Relaxed crystal structures

CoGa(BO3)2 (R-3), relaxed in r2SCAN+U:
{"group": "R-3", "cell": {"a": 4.515, "c": 13.955}, "sites": [["Ga", "3a", 0, 0, 0], ["Co", "3b", 0, 0, 0.5], ["B", "6c", 0, 0, 0.2465], ["O", "18f", 0.3012, -0.0064, 0.2482]]}

MgCo(CO3)2 (R-3), relaxed in r2SCAN+U:
{"group": "R-3", "cell": {"a": 4.655, "c": 14.899}, "sites": [["Mg", "3a", 0, 0, 0], ["Co", "3b", 0, 0, 0.5], ["C", "6c", 0, 0, 0.2499], ["O", "18f", 0.2785, 0.0052, 0.2501]]}

CoAl2BO6 (Pnma), relaxed in r2SCAN+U:
{"group": "Pbnm", "cell": {"a": 4.332, "b": 9.776, "c": 8.146}, "sites": [["Al", "8d", 0.9872, 0.6292, 0.433], ["Co", "4c", 0.9659, 0.9131, 0.25], ["B", "4c", 0.4118, 0.7161, 0.25], ["O", "4c", 0.7444, 0.7117, 0.25], ["O", "4c", 0.2573, 0.5806, 0.25], ["O", "8d", 0.2678, 0.7829, 0.1017], ["O", "8d", 0.7278, 0.9678, 0.0767]]}

CoAl2BO6 (Pnma), no spin, relaxed in r2SCAN+U:
{"group": "Pbnm", "cell": {"a": 4.28, "b": 9.545, "c": 8.085}, "sites": [["Al", "8d", 0.9976, 0.6259, 0.434], ["Co", "4c", 0.9778, 0.9006, 0.25], ["B", "4c", 0.4221, 0.7166, 0.25], ["O", "4c", 0.7594, 0.7206, 0.25], ["O", "4c", 0.2821, 0.5758, 0.25], ["O", "8d", 0.265, 0.7851, 0.1031], ["O", "8d", 0.7266, 0.9686, 0.0847]]}

CoAl(BO3)2 (P2/c), relaxed in r2SCAN+U:
{"group": "P2/c", "cell": {"a": 5.249, "b": 4.464, "c": 6.883, "beta": 102.16}, "sites": [["Al", "2a", 0, 0, 0], ["Co", "2b", 0.5, 0.5, 0], ["B", "2f", 0.5, -0.0033, 0.25], ["B", "2e", 0, 0.4966, 0.25], ["O", "2e", 0, 0.1893, 0.25], ["O", "2f", 0.5, 0.3059, 0.25], ["O", "4g", 0.6556, 0.1528, 0.9049], ["O", "4g", 0.8474, 0.655, 0.0968]]}

CoAl(BO3)2 (C2/c), relaxed in r2SCAN+U:
{"group": "C2/c", "cell": {"a": 8.461, "b": 7.95, "c": 4.523, "beta": 101.17}, "sites": [["Co", "4e", 0, 0.9038, 0.25], ["Al", "4e", 0, 0.2879, 0.25], ["B", "8f", 0.3059, 0.0846, 0.2], ["O", "8f", 0.1229, 0.0934, 0.1423], ["O", "8f", 0.3785, 0.2279, 0.368], ["O", "8f", 0.3544, 0.0648, 0.8978]]}

AlBO3 (C2/c), relaxed in r2SCAN+U:
{"group": "C2/c", "cell": {"a": 8.466, "b": 7.966, "c": 4.537, "beta": 101.9}, "sites": [["Al", "4e", 0, 0.8988, 0.25], ["Al", "4e", 0, 0.2935, 0.25], ["B", "8f", 0.3037, 0.0854, 0.2058], ["O", "8f", 0.1211, 0.0909, 0.1378], ["O", "8f", 0.378, 0.2292, 0.3683], ["O", "8f", 0.3543, 0.0642, 0.9021]]}

CoCrB2O6 (C2/c), relaxed in r2SCAN+U:
{"group": "C2/c", "cell": {"a": 8.584, "b": 8.019, "c": 4.605, "beta": 101.58}, "sites": [["Co", "4e", 0, 0.9034, 0.25], ["Cr", "4e", 0, 0.2861, 0.25], ["B", "8f", 0.3044, 0.084, 0.2], ["O", "8f", 0.1226, 0.0901, 0.1391], ["O", "8f", 0.3731, 0.2315, 0.3529], ["O", "8f", 0.3522, 0.0581, 0.9077]]}

CoGa(BO3)2 (C2/c), relaxed in r2SCAN+U:
{"group": "C2/c", "cell": {"a": 8.575, "b": 8.041, "c": 4.582, "beta": 101.99}, "sites": [["Co", "4e", 0, 0.9046, 0.25], ["Ga", "4e", 0, 0.2956, 0.25], ["B", "8f", 0.3021, 0.0847, 0.2029], ["O", "8f", 0.1222, 0.0896, 0.1407], ["O", "8f", 0.3746, 0.231, 0.3586], ["O", "8f", 0.3516, 0.0584, 0.91]]}
